Relaxed structures: P63/mmc Tm(0001) on Im-3m W(110)

5 cells of Tm(0001) on 8 of W(110), with [1-100] along [001]; the film is strained by +2.8% and +0.7% in the plane and −1.3% along its normal. The learned potential PET-MAD placed the film on the substrate, for up to three pairs of terminations. DFT then relaxed up to 6 Å on each side of the interface, with the rest of the substrate held and the rest of the film rigid, and the same atoms of each slab alone.

The interface (Tm25W48), relaxed in r2SCAN+rVV10:
73
Lattice="-3.6475 -5.1584 0 5.4713 -7.7376 0 0 0 38.4" pbc="T T F"
W -0.911 -9.024 6.644
W 1.825 -9.024 6.644
W -1.823 -6.445 6.644
W 0.913 -6.445 6.644
W 3.648 -6.445 6.644
W -2.735 -3.866 6.644
W 0.001 -3.866 6.644
W -0.911 -1.287 6.644
W 0.913 -10.315 8.795
W 0.001 -7.736 8.795
W 2.737 -7.736 8.795
W -3.646 -5.157 8.795
W -0.911 -5.157 8.795
W 1.825 -5.157 8.795
W -1.823 -2.578 8.795
W 0.913 -2.578 8.795
W 1.824 -9.027 11.023
W -1.824 -6.448 11.023
W 0.912 -6.448 11.023
W 3.647 -6.448 11.023
W -2.736 -3.869 11.023
W 0 -3.869 11.023
W 2.736 -3.869 11.023
W -0.912 -1.29 11.023
W 0.911 -10.317 13.26
W -0.004 -7.738 13.26
W 2.735 -7.737 13.252
W -0.91 -5.158 13.259
W 1.824 -5.162 13.256
W -1.824 -2.58 13.262
W 0.912 -2.576 13.256
W -0.001 -0.001 13.253
W -0.917 -9.017 15.49
W 1.815 -9.03 15.483
W 4.561 -9.022 15.487
W -1.835 -6.451 15.493
W 3.644 -6.453 15.491
W 0.919 -6.445 15.491
W -2.731 -3.869 15.486
W 0.002 -3.883 15.489
W 0.928 -10.263 17.63
W -1.836 -2.632 17.622
W -0.066 -7.754 17.663
W 1.839 -5.216 17.732
W -0.849 -5.141 17.676
W 0.898 -2.523 17.718
W 2.752 -7.75 17.752
W 5.444 -7.728 17.758
Tm 3.995 -9.415 20.239
Tm 4.128 -6.055 20.246
Tm 1.006 -7.348 20.268
Tm -1.964 -5.504 20.282
Tm 1.322 -3.844 20.299
Tm 1.847 -9.328 23.106
Tm 5.123 -7.787 23.123
Tm -1.079 -7.288 23.129
Tm 2.201 -5.728 23.137
Tm -0.716 -3.664 23.115
Tm 0.631 -11.042 25.827
Tm 3.913 -9.494 25.827
Tm 0.995 -7.431 25.827
Tm -1.923 -5.368 25.827
Tm 1.36 -3.82 25.827
Tm 1.832 -9.347 28.688
Tm 5.115 -7.799 28.688
Tm -1.086 -7.283 28.688
Tm 2.197 -5.736 28.688
Tm -0.721 -3.672 28.688
Tm 0.63 -11.056 31.434
Tm 3.913 -9.509 31.434
Tm 0.995 -7.446 31.434
Tm -1.923 -5.382 31.434
Tm 1.36 -3.835 31.434

The strained slab of P63/mmc Tm(0001) alone (Tm25), relaxed in r2SCAN+rVV10:
25
Lattice="-3.6475 -5.1584 0 5.4713 -7.7376 0 0 0 25.6" pbc="T T F"
Tm 0.605 -11.039 7.406
Tm 3.887 -9.492 7.408
Tm 0.969 -7.429 7.408
Tm -1.949 -5.365 7.408
Tm 1.334 -3.818 7.405
Tm 1.806 -9.359 10.074
Tm 5.089 -7.811 10.073
Tm -1.112 -7.295 10.073
Tm 2.171 -5.748 10.073
Tm -0.747 -3.685 10.073
Tm 0.603 -11.056 12.812
Tm 3.886 -9.508 12.812
Tm 0.968 -7.445 12.812
Tm -1.95 -5.381 12.812
Tm 1.333 -3.834 12.812
Tm 1.805 -9.36 15.673
Tm 5.088 -7.813 15.673
Tm -1.113 -7.297 15.673
Tm 2.17 -5.75 15.673
Tm -0.749 -3.686 15.673
Tm 0.603 -11.07 18.419
Tm 3.885 -9.523 18.419
Tm 0.967 -7.459 18.419
Tm -1.951 -5.396 18.419
Tm 1.332 -3.849 18.419
